Relaxed surfaces of Ti5Sb3 (P63/mcm)

Miller indices refer to the conventional cell with roughly a = 8.0 Å, c = 5.5 Å. A slab's termination, or an adsorbate's site, needn't be the most stable one. Unless it was free, the lattice is the bulk crystal's, which may come from another functional.

A (0001) slab (12 Sb and 20 Ti atoms, net moment 5 μB), relaxed in r2SCAN:
32
Lattice="8.0421 0 0 -4.021 6.9646 0 0 0 25.5505" pbc="T T F"
Ti 4.021 2.322 7.496
Sb 1.508 2.795 8.428
Sb -2.355 4.261 8.428
Sb 0.847 6.873 8.428
Ti 1.891 0.051 9.01
Ti 7.053 1.612 9.01
Ti 3.12 5.302 9.01
Ti 0 4.643 10.038
Ti 4.021 2.322 10.079
Ti 5.971 0.012 11.242
Ti 1.046 1.787 11.242
Ti 5.046 5.165 11.242
Sb -1.539 2.691 11.479
Sb 2.46 4.287 11.479
Sb -0.921 6.951 11.479
Ti 4.021 2.322 12.769
Ti 0 4.643 12.782
Sb 4.942 0.013 14.071
Sb 1.561 2.678 14.071
Sb 5.56 4.273 14.071
Ti -1.025 1.799 14.308
Ti 2.975 5.178 14.308
Ti -1.95 6.952 14.308
Ti 4.021 2.322 15.512
Ti 0 4.643 15.471
Ti 0.901 1.663 16.541
Ti -3.032 5.353 16.541
Ti 2.13 6.914 16.541
Sb 3.174 0.091 17.123
Sb 6.376 2.703 17.123
Sb 2.513 4.17 17.123
Ti 0 4.643 18.055

A (0001) slab (12 Sb and 20 Ti atoms, net moment 3 μB), relaxed in r2SCAN with the first 16 atoms held:
32
Lattice="8.0421 0 0 -4.021 6.9646 0 0 0 24.1942" pbc="T T F"
Ti 2.068 0 10.063
Sb 4.957 0 10.063
Ti -1.034 1.791 10.063
Sb 1.543 2.672 10.063
Sb -2.478 4.293 10.063
Ti 2.987 5.173 10.063
Ti 4.021 2.322 11.419
Ti 0 4.643 11.419
Sb 3.085 0 12.775
Ti 5.974 0 12.775
Ti 1.034 1.791 12.775
Sb -1.543 2.672 12.775
Sb 2.478 4.293 12.775
Ti -2.987 5.173 12.775
Ti 4.021 2.322 14.132
Ti 0 4.643 14.132
Sb 3.174 0 7.225
Sb -1.587 2.749 7.225
Sb 2.434 4.216 7.225
Ti 6.364 0 7.7
Ti 0.839 1.453 7.7
Ti -3.182 5.512 7.7
Ti 4.021 2.322 8.666
Ti 0 4.643 8.666
Ti 1.955 0 15.24
Ti -0.978 1.693 15.24
Ti 3.043 5.271 15.24
Sb 4.937 0 15.76
Sb 1.553 2.689 15.76
Sb -2.468 4.275 15.76
Ti 4.021 2.322 16.767
Ti 0 4.643 16.767

A (10-12) slab (30 Sb and 50 Ti atoms, net moment 18 μB), relaxed in r2SCAN with the first 28 atoms held:
80
Lattice="8.0421 0 0 0 14.9485 0 0 0 26.7501" pbc="T T F"
Ti 4.021 5.117 11.269
Ti 0 12.591 11.269
Ti 7.008 0.792 11.497
Ti 5.055 8.266 11.497
Sb 2.478 7.446 11.817
Sb 1.543 14.92 11.817
Sb 6.499 5.935 12.405
Sb 5.564 13.41 12.405
Ti 1.034 5.115 12.725
Ti 2.987 12.589 12.725
Ti 4.021 0.79 12.954
Ti 0 8.264 12.954
Sb 3.085 3.446 13.375
Ti 5.974 3.446 13.375
Sb 0.936 10.92 13.375
Ti 6.089 10.92 13.375
Ti 4.021 6.101 13.796
Ti 0 13.575 13.796
Ti 1.034 1.777 14.025
Ti 2.987 9.251 14.025
Sb 6.499 0.956 14.345
Sb 5.564 8.43 14.345
Sb 1.543 6.92 14.933
Sb 2.478 14.394 14.933
Ti 7.008 6.099 15.253
Ti 5.055 13.574 15.253
Ti 4.021 1.775 15.481
Ti 0 9.249 15.481
Sb 6.565 3.865 7.155
Sb 5.498 11.34 7.155
Sb 3.228 1.385 7.972
Ti 7.99 6.174 7.974
Sb 0.793 8.859 7.972
Ti 4.073 13.649 7.974
Ti 0.732 2.705 8.371
Ti 3.289 10.179 8.371
Ti 6.201 1.622 8.663
Ti 5.862 9.096 8.663
Ti 4.1 3.992 8.753
Ti 7.963 11.466 8.753
Sb 5.463 6.437 9.117
Ti 2.901 7.425 9.114
Sb 6.6 13.911 9.117
Ti 1.12 14.899 9.114
Sb 1.616 4.962 9.761
Sb 2.405 12.436 9.761
Ti 6.975 4.162 10.142
Ti 5.088 11.637 10.142
Ti 8.01 7.27 10.401
Ti 4.054 14.744 10.401
Ti 2.088 2.407 10.753
Ti 1.933 9.882 10.753
Sb 4.933 2.478 10.925
Sb 7.13 9.953 10.925
Sb 4.933 4.413 15.825
Sb 7.13 11.887 15.825
Ti 2.088 4.484 15.997
Ti 1.933 11.958 15.997
Ti 4.054 7.096 16.349
Ti 8.01 14.57 16.349
Ti 6.975 2.729 16.608
Ti 5.088 10.203 16.608
Sb 1.616 1.929 16.989
Sb 2.405 9.404 16.989
Sb 5.463 0.454 17.633
Ti 1.12 6.941 17.636
Sb 6.6 7.929 17.633
Ti 2.901 14.415 17.636
Ti 4.1 2.899 17.997
Ti 7.963 10.374 17.997
Ti 6.201 5.269 18.087
Ti 5.862 12.744 18.087
Ti 0.732 4.186 18.38
Ti 3.289 11.661 18.38
Ti 7.99 0.717 18.776
Sb 3.228 5.507 18.778
Ti 4.073 8.191 18.776
Sb 0.793 12.981 18.778
Sb 6.565 3.026 19.595
Sb 5.498 10.5 19.595

A (10-10) slab (12 Sb and 20 Ti atoms, net moment 10 μB), relaxed in r2SCAN:
32
Lattice="5.4252 0 0 0 8.0421 0 0 0 27.0085" pbc="T T F"
Sb 1.356 2.387 7.164
Sb 4.069 5.655 7.164
Ti 0 0 7.847
Ti 2.713 0 7.847
Ti 4.069 3.048 8.274
Ti 1.356 4.994 8.274
Ti 1.356 1.969 9.977
Ti 4.069 6.073 9.977
Sb 4.069 0.956 10.06
Sb 1.356 7.086 10.06
Ti 4.069 3.007 11.827
Ti 1.356 5.035 11.827
Ti 0 0 12.372
Ti 2.713 0 12.372
Sb 1.356 2.465 12.678
Sb 4.069 5.577 12.678
Sb 4.069 1.556 14.33
Sb 1.356 6.486 14.33
Ti 0 4.021 14.637
Ti 2.713 4.021 14.637
Ti 1.356 1.014 15.182
Ti 4.069 7.028 15.182
Sb 1.356 3.065 16.948
Sb 4.069 4.977 16.948
Ti 4.069 2.052 17.032
Ti 1.356 5.99 17.032
Ti 1.356 0.973 18.734
Ti 4.069 7.069 18.734
Ti 0 4.021 19.162
Ti 2.713 4.021 19.162
Sb 4.069 1.634 19.844
Sb 1.356 6.408 19.844

A (11-22) slab (30 Sb and 50 Ti atoms, net moment 19.4 μB), relaxed in r2SCAN:
80
Lattice="9.7009 0 0 0 13.9293 0 0 0 24.8972" pbc="T T F"
Sb 6.165 0 7.202
Sb 5.688 4.246 7.468
Sb 5.688 9.684 7.468
Ti 1.8 1.574 7.75
Ti 1.8 12.355 7.75
Ti 7.725 2.327 7.943
Sb 0.186 4.189 7.859
Sb 0.186 9.74 7.859
Ti 7.725 11.602 7.943
Ti 2.993 4.456 8.043
Ti 2.993 9.473 8.043
Ti 5.666 6.965 8.207
Sb 9.311 0 8.299
Ti 4.581 1.746 8.634
Ti 4.581 12.183 8.634
Ti 0.211 6.965 8.722
Sb 3.022 6.965 9.235
Ti 7.743 5.162 9.481
Ti 7.743 8.767 9.481
Ti 2.056 0 10.096
Ti 7.02 0 10.079
Ti 9.396 2.293 10.109
Sb 2.533 2.72 10.108
Sb 2.533 11.21 10.108
Ti 9.396 11.636 10.109
Ti 4.559 4.715 10.19
Ti 4.559 9.214 10.19
Sb 6.573 2.687 10.436
Sb 6.573 11.242 10.436
Ti 1.346 5.252 10.685
Ti 1.346 8.677 10.685
Sb 6.175 6.965 10.887
Sb 9.38 0 11.786
Ti 4.485 1.806 11.974
Ti 4.485 12.123 11.974
Sb 8.882 4.317 12.102
Sb 8.882 9.612 12.102
Ti 3.573 6.965 12.232
Ti 1.218 2.324 12.449
Ti 6.068 4.605 12.449
Ti 6.068 9.324 12.449
Ti 1.218 11.605 12.449
Ti 8.564 6.965 12.665
Sb 3.254 4.317 12.795
Sb 3.254 9.612 12.795
Ti 7.651 1.806 12.923
Ti 7.651 12.123 12.923
Sb 2.757 0 13.111
Sb 5.961 6.965 14.01
Ti 1.09 5.252 14.212
Ti 1.09 8.677 14.212
Sb 5.563 2.687 14.462
Sb 5.563 11.242 14.462
Ti 7.577 4.715 14.707
Ti 7.577 9.214 14.707
Ti 0.379 0 14.801
Ti 5.116 0 14.818
Ti 2.74 2.293 14.788
Sb 9.603 2.72 14.789
Sb 9.603 11.21 14.789
Ti 2.74 11.636 14.788
Ti 4.393 5.162 15.417
Ti 4.393 8.767 15.417
Sb 9.115 6.965 15.662
Ti 2.225 6.965 16.175
Ti 7.556 1.746 16.264
Ti 7.556 12.183 16.264
Sb 2.825 0 16.598
Ti 6.47 6.965 16.691
Ti 9.143 4.456 16.854
Ti 9.143 9.473 16.854
Ti 4.411 2.327 16.954
Sb 2.25 4.189 17.038
Sb 2.25 9.74 17.038
Ti 4.411 11.602 16.954
Ti 0.636 1.574 17.147
Ti 0.636 12.355 17.147
Sb 6.448 4.246 17.43
Sb 6.448 9.684 17.43
Sb 5.971 0 17.695

A (11-20) slab (18 Sb and 30 Ti atoms, net moment 10.6 μB), relaxed in r2SCAN:
48
Lattice="5.4252 0 0 0 13.9293 0 0 0 26.8789" pbc="T T F"
Sb 4.069 2.649 7.842
Sb 4.069 11.28 7.842
Sb 4.069 6.965 8.393
Ti 4.069 0 8.734
Ti 1.356 1.601 8.651
Ti 1.356 12.328 8.651
Ti 2.754 4.578 9.457
Ti 5.383 4.578 9.457
Ti 2.754 9.351 9.457
Ti 5.383 9.351 9.457
Sb 1.356 6.965 9.908
Ti 4.069 1.924 10.622
Ti 4.069 12.005 10.622
Ti 1.356 0 11.132
Sb 1.356 2.791 11.059
Sb 1.356 11.138 11.059
Ti 4.069 6.965 11.282
Sb 4.069 4.399 11.994
Sb 4.069 9.53 11.994
Ti 1.356 5.548 12.333
Ti 1.356 8.381 12.333
Sb 4.069 0 12.58
Ti 0 2.331 13.439
Ti 2.713 2.331 13.439
Ti 0 11.598 13.439
Ti 2.713 11.598 13.439
Sb 1.356 0 14.299
Ti 4.069 5.548 14.546
Ti 4.069 8.381 14.546
Sb 1.356 4.399 14.885
Sb 1.356 9.53 14.885
Ti 1.356 6.965 15.597
Ti 4.069 0 15.747
Sb 4.069 2.791 15.82
Sb 4.069 11.138 15.82
Ti 1.356 1.924 16.257
Ti 1.356 12.005 16.257
Sb 4.069 6.965 16.971
Ti 0.042 4.578 17.422
Ti 2.671 4.578 17.422
Ti 0.042 9.351 17.422
Ti 2.671 9.351 17.422
Ti 1.356 0 18.145
Ti 4.069 1.601 18.228
Ti 4.069 12.328 18.228
Sb 1.356 6.965 18.486
Sb 1.356 2.649 19.036
Sb 1.356 11.28 19.036
